Relaxed structures: Pnma GdScO3(110) on Ibam SiS2(100)

1 cell of GdScO3(110) on 1 of SiS2(100), with [001] along [001]; the film is strained by +1.3% and −2.9% in the plane and +0.7% along its normal. The learned potential PET-MAD placed the film on the substrate, for up to three pairs of terminations. DFT then relaxed up to 6 Å on each side of the interface, with the rest of the substrate held and the rest of the film rigid, and the same atoms of each slab alone.

The interface (16 Gd, 48 O, 28 S, 16 Sc and 14 Si atoms), relaxed in r2SCAN+rVV10:
122
Lattice="5.5245 0 0 0 9.4937 0 0 0 51.2" pbc="T T F"
S 0.016 1.127 6.578
S 2.779 8.351 6.569
Si 1.398 9.482 7.736
Si 4.161 9.481 7.737
S 2.78 1.13 8.891
S 0.018 8.331 8.883
S 0.009 3.623 9.433
S 2.771 5.868 9.44
Si 1.39 4.743 10.61
Si 4.152 4.742 10.609
S 2.772 3.606 11.77
S 0.009 5.869 11.779
S 0 1.128 12.238
S 2.762 8.365 12.238
Si 1.381 0 13.405
Si 4.143 0 13.405
S 2.762 1.128 14.573
S 0 8.365 14.573
S 0 3.619 15.028
S 2.762 5.875 15.028
Si 1.381 4.747 16.195
Si 4.143 4.747 16.195
S 2.762 3.619 17.363
S 0 5.875 17.363
S 0 1.128 17.818
S 2.762 8.365 17.818
Si 1.381 0 18.985
Si 4.143 0 18.985
S 2.762 1.128 20.152
S 0 8.365 20.152
S 0.003 3.826 20.538
S 2.751 6.021 20.693
Si 1.387 4.824 21.814
Si 4.131 4.827 21.791
S 2.769 3.634 22.899
S 0.138 1.184 23.082
S 5.512 5.831 23.103
S 2.849 8.434 23.326
Si 4.289 0.13 24.333
Si 1.5 0.217 24.418
S 2.951 1.415 25.405
S 0.138 8.567 25.595
Gd 4.789 4.512 26.218
O 0.252 2.497 26.328
O 2.676 4.292 26.433
O 4.063 6.629 26.8
Sc 4.963 1.141 27.522
Sc 2.278 6.039 27.463
O 0.434 4.921 28.032
Gd 1.911 3.048 28.211
O 1.421 7.65 28.274
O 0.997 1.03 28.687
O 4.117 2.585 28.66
O 3.974 9.293 28.686
Gd 4.869 7.244 28.847
O 3.136 5.281 29.109
Sc 2.143 9.03 29.608
Sc 4.836 4.248 29.762
O 1.01 3.262 30.325
Gd 4.935 1.219 30.606
O 0.002 5.96 30.654
O 3.165 7.615 30.844
O 0.441 8.732 30.89
O 2.775 0.904 31.102
Gd 2.16 5.632 31.173
O 3.777 3.641 31.408
Sc 2.084 2.614 32.026
Sc 4.847 7.36 32.026
O 0.397 1.548 32.652
O 1.38 4.362 32.945
Gd 1.997 9.123 32.92
O 3.787 5.919 33.166
O 1.024 7.165 33.225
Gd 4.757 3.96 33.472
O 4.142 8.718 33.452
O 3.159 2.039 33.739
Sc 4.846 0.975 34.364
Sc 2.084 5.724 34.364
O 1.01 9.406 34.992
O 0.026 2.723 35.283
Gd 4.935 7.485 35.259
O 3.145 4.282 35.503
O 0.382 5.526 35.563
Gd 2.173 2.322 35.809
O 2.788 7.081 35.789
O 3.772 0.401 36.078
Sc 4.847 4.085 36.704
Sc 2.084 8.832 36.704
O 0.397 7.766 37.33
O 1.38 1.087 37.623
Gd 1.997 5.848 37.598
O 3.787 2.644 37.844
O 1.024 3.89 37.903
O 4.142 5.443 38.13
Gd 4.757 0.685 38.15
O 3.159 8.258 38.417
Sc 2.084 2.449 39.042
Sc 4.846 7.194 39.042
O 1.026 6.155 39.615
Gd 4.922 4.166 39.876
O 0.044 8.929 39.931
O 3.206 1.052 40.145
O 0.381 2.216 40.202
O 2.795 3.83 40.415
Gd 2.179 8.614 40.43
O 3.768 6.579 40.726
Sc 2.079 5.564 41.252
Sc 4.913 0.798 41.443
O 0.379 4.516 41.901
Gd 2.131 2.584 42.234
O 3.761 8.784 42.349
O 1.212 0.569 42.399
O 1.322 7.259 42.358
O 4.163 2.149 42.8
Gd 4.646 6.771 42.83
O 3.214 4.912 42.962
Sc 2.207 8.67 43.513
Sc 5.053 3.776 43.564
O 1.342 3.235 44.217
O 5.44 5.571 44.543
O 3.001 7.286 44.629
Gd 2.004 5.356 44.688

The strained slab of Pnma GdScO3(110) alone (16 Gd, 48 O and 16 Sc atoms), relaxed in r2SCAN+rVV10:
80
Lattice="5.5245 0 0 0 9.4937 0 0 0 32" pbc="T T F"
Gd 4.765 4.486 6.779
O 0.263 2.525 6.851
O 2.644 4.296 6.907
O 4.081 6.629 7.273
Sc 2.28 6.074 7.916
Sc 4.974 1.163 7.976
O 0.44 4.952 8.547
Gd 1.884 3.075 8.676
O 1.407 7.69 8.707
O 4.114 2.614 9.092
O 3.953 9.311 9.116
O 0.977 1.049 9.164
Gd 4.871 7.262 9.295
O 3.131 5.306 9.573
Sc 2.136 9.046 10.067
Sc 4.824 4.273 10.244
O 0.986 3.272 10.803
Gd 4.929 1.237 11.067
O 5.514 5.982 11.128
O 3.148 7.638 11.309
O 0.428 8.753 11.352
O 2.765 0.925 11.561
Gd 2.15 5.654 11.634
O 3.758 3.664 11.876
Sc 2.07 2.634 12.49
Sc 4.833 7.381 12.49
O 0.383 1.568 13.116
O 1.366 4.383 13.409
Gd 1.983 9.143 13.384
O 3.773 5.94 13.63
O 1.01 7.185 13.689
Gd 4.743 3.981 13.936
O 4.128 8.738 13.915
O 3.145 2.06 14.203
Sc 4.832 0.996 14.828
Sc 2.071 5.744 14.828
O 0.996 9.426 15.456
O 0.012 2.744 15.747
Gd 4.921 7.505 15.723
O 3.131 4.302 15.967
O 0.368 5.546 16.027
Gd 2.159 2.342 16.273
O 2.774 7.101 16.253
O 3.758 0.421 16.542
Sc 4.833 4.106 17.168
Sc 2.07 8.853 17.168
O 0.383 7.787 17.794
O 1.366 1.108 18.087
Gd 1.983 5.868 18.062
O 3.773 2.665 18.308
O 1.01 3.91 18.367
Gd 4.743 0.706 18.614
O 4.128 5.463 18.594
O 3.145 8.278 18.881
Sc 2.071 2.469 19.506
Sc 4.832 7.214 19.506
O 1.012 6.175 20.079
Gd 4.908 4.186 20.34
O 0.03 8.949 20.395
O 3.192 1.073 20.61
O 0.367 2.237 20.666
O 2.781 3.851 20.879
Gd 2.165 8.634 20.894
O 3.754 6.599 21.19
Sc 2.065 5.584 21.716
Sc 4.899 0.819 21.907
O 0.365 4.537 22.365
Gd 2.117 2.604 22.698
O 1.308 7.28 22.822
O 3.747 8.804 22.813
O 1.198 0.59 22.863
O 4.149 2.17 23.264
Gd 4.633 6.792 23.294
O 3.2 4.932 23.426
Sc 5.04 3.796 24.028
Sc 2.193 8.691 23.977
O 1.329 3.255 24.681
O 5.426 5.591 25.007
O 2.987 7.306 25.093
Gd 1.99 5.377 25.152

The interface (16 Gd, 48 O, 28 S, 16 Sc and 14 Si atoms), relaxed in r2SCAN+rVV10:
122
Lattice="5.5245 0 0 0 9.4937 0 0 0 51.84" pbc="T T F"
S 0.016 1.127 6.591
S 2.779 8.351 6.582
Si 1.398 9.482 7.749
Si 4.161 9.481 7.75
S 2.78 1.13 8.904
S 0.018 8.331 8.896
S 0.009 3.623 9.446
S 2.771 5.868 9.453
Si 1.39 4.743 10.623
Si 4.152 4.742 10.622
S 2.772 3.606 11.783
S 0.009 5.869 11.792
S 0 1.128 12.251
S 2.762 8.365 12.251
Si 1.381 0 13.419
Si 4.143 0 13.419
S 2.762 1.128 14.586
S 0 8.365 14.586
S 0 3.619 15.041
S 2.762 5.875 15.041
Si 1.381 4.747 16.208
Si 4.143 4.747 16.208
S 2.762 3.619 17.376
S 0 5.875 17.376
S 0 1.128 17.831
S 2.762 8.365 17.831
Si 1.381 0 18.998
Si 4.143 0 18.998
S 2.762 1.128 20.166
S 0 8.365 20.166
S 0.049 3.73 20.536
S 2.803 5.981 20.649
Si 1.425 4.796 21.771
Si 4.188 4.796 21.759
S 2.812 3.624 22.877
S 0.04 5.827 23.024
S 0.066 1.224 23.297
S 2.747 8.41 23.434
Si 4.183 0.108 24.438
Si 1.402 0.149 24.564
S 2.851 1.359 25.552
S 0.003 8.441 25.645
O 2.486 4.298 26.347
Gd 4.461 3.846 26.946
O 5.32 5.839 26.943
O 0.286 1.887 27.061
Sc 1.601 5.35 27.674
Sc 4.455 0.681 27.833
O 3.103 8.728 28.224
O 3.663 2.335 28.63
Gd 4.535 7.016 28.705
O 0.609 4.045 28.926
O 3.371 5.109 28.948
Gd 1.494 2.045 29.051
O 1.159 6.792 29.154
O 0.134 0.044 29.313
Sc 1.887 8.504 29.928
Sc 4.426 3.712 30.089
O 3.478 7.459 30.713
O 2.492 0.749 30.868
Gd 1.821 5.519 30.932
O 0.06 2.301 31.133
O 2.812 3.513 31.302
O 5.184 5.109 31.421
Gd 4.636 0.28 31.47
O 0.707 7.87 31.705
Sc 1.766 2.078 32.358
Sc 4.528 6.825 32.358
O 2.841 5.759 32.985
Gd 4.441 3.841 33.253
O 3.824 8.574 33.277
O 0.706 0.637 33.498
O 3.468 1.882 33.557
O 1.061 3.435 33.784
Gd 1.676 8.171 33.804
O 0.078 6.25 34.071
Sc 4.529 0.441 34.697
Sc 1.766 5.186 34.697
O 3.454 4.123 35.324
Gd 1.855 2.202 35.592
O 2.47 6.934 35.616
O 0.065 8.493 35.836
O 2.826 0.243 35.896
O 5.232 1.798 36.122
Gd 4.617 6.533 36.141
O 0.691 4.612 36.411
Sc 4.528 3.55 37.036
Sc 1.766 8.296 37.036
O 2.841 2.484 37.663
Gd 4.441 0.565 37.931
O 3.824 5.298 37.955
O 0.706 6.855 38.176
O 3.468 8.101 38.235
O 1.061 0.16 38.462
Gd 1.676 4.896 38.482
O 0.078 2.975 38.749
Sc 1.766 1.911 39.375
Sc 4.529 6.66 39.374
O 3.491 0.85 39.986
Gd 1.879 8.464 40.237
O 2.451 3.66 40.258
O 0.051 5.196 40.384
O 2.808 6.469 40.596
Gd 4.582 3.231 40.777
O 5.292 7.981 40.893
O 0.74 1.286 41.024
Sc 1.652 5.029 41.606
Sc 4.654 0.252 41.779
O 2.885 8.699 42.362
O 3.89 1.977 42.512
O 0.613 3.615 42.729
Gd 4.207 6.696 42.683
O 3.363 4.714 42.784
Gd 1.775 1.758 43.015
O 0.818 6.379 43.089
O 0.357 0.081 43.536
Sc 1.638 8.05 43.784
Sc 4.37 3.401 44.037
O 2.97 6.887 44.589
Gd 1.694 4.899 44.712
O 2.559 2.906 44.751
O 5.271 4.522 45.304

The strained slab of Pnma GdScO3(110) alone (16 Gd, 48 O and 16 Sc atoms), relaxed in r2SCAN+rVV10:
80
Lattice="5.5245 0 0 0 9.4937 0 0 0 32" pbc="T T F"
O 2.464 4.162 6.573
Gd 4.483 3.846 7.084
O 5.319 5.874 7.061
O 0.235 1.858 7.221
Sc 1.604 5.369 7.788
Sc 4.427 0.707 8.028
O 3.101 8.73 8.322
O 3.643 2.358 8.777
Gd 4.534 7.02 8.835
O 0.581 4.077 9.045
O 3.358 5.136 9.093
Gd 1.469 2.081 9.158
O 1.155 6.809 9.29
O 0.12 0.06 9.465
Sc 1.887 8.525 10.055
Sc 4.413 3.739 10.229
O 3.477 7.492 10.845
O 2.49 0.775 10.989
Gd 1.817 5.546 11.065
O 0.055 2.327 11.265
O 2.808 3.543 11.448
Gd 4.632 0.305 11.61
O 5.179 5.134 11.555
O 0.709 7.892 11.841
Sc 1.763 2.102 12.49
Sc 4.525 6.849 12.491
O 2.837 5.783 13.117
Gd 4.438 3.865 13.385
O 3.82 8.598 13.41
O 0.703 0.661 13.631
O 3.464 1.906 13.69
O 1.058 3.459 13.916
Gd 1.673 8.196 13.937
O 0.075 6.275 14.204
Sc 4.525 0.465 14.829
Sc 1.762 5.211 14.829
O 3.451 4.147 15.456
Gd 1.851 2.226 15.724
O 2.466 6.959 15.748
O 2.822 0.267 16.028
O 0.061 8.517 15.968
O 5.229 1.823 16.254
Gd 4.613 6.557 16.274
O 0.688 4.636 16.543
Sc 4.525 3.574 17.169
Sc 1.763 8.32 17.168
O 2.837 2.508 17.795
Gd 4.438 0.59 18.063
O 3.82 5.323 18.088
O 0.703 6.879 18.309
O 3.464 8.125 18.368
O 1.058 0.184 18.594
Gd 1.673 4.92 18.615
O 0.075 2.999 18.882
Sc 1.762 1.935 19.507
Sc 4.525 6.684 19.507
O 3.488 0.874 20.119
O 2.448 3.684 20.391
Gd 1.876 8.488 20.369
O 0.047 5.22 20.516
O 2.805 6.493 20.729
Gd 4.579 3.255 20.91
O 5.288 8.005 21.026
O 0.737 1.31 21.157
Sc 1.649 5.053 21.739
Sc 4.651 0.276 21.911
O 2.882 8.723 22.495
O 3.887 2.001 22.644
Gd 4.203 6.72 22.816
O 0.61 3.639 22.862
O 3.359 4.738 22.917
Gd 1.771 1.782 23.148
O 0.814 6.403 23.222
O 0.353 0.105 23.669
Sc 1.635 8.074 23.916
Sc 4.366 3.425 24.169
O 2.967 6.911 24.721
Gd 1.691 4.923 24.845
O 2.556 2.93 24.884
O 5.268 4.546 25.436
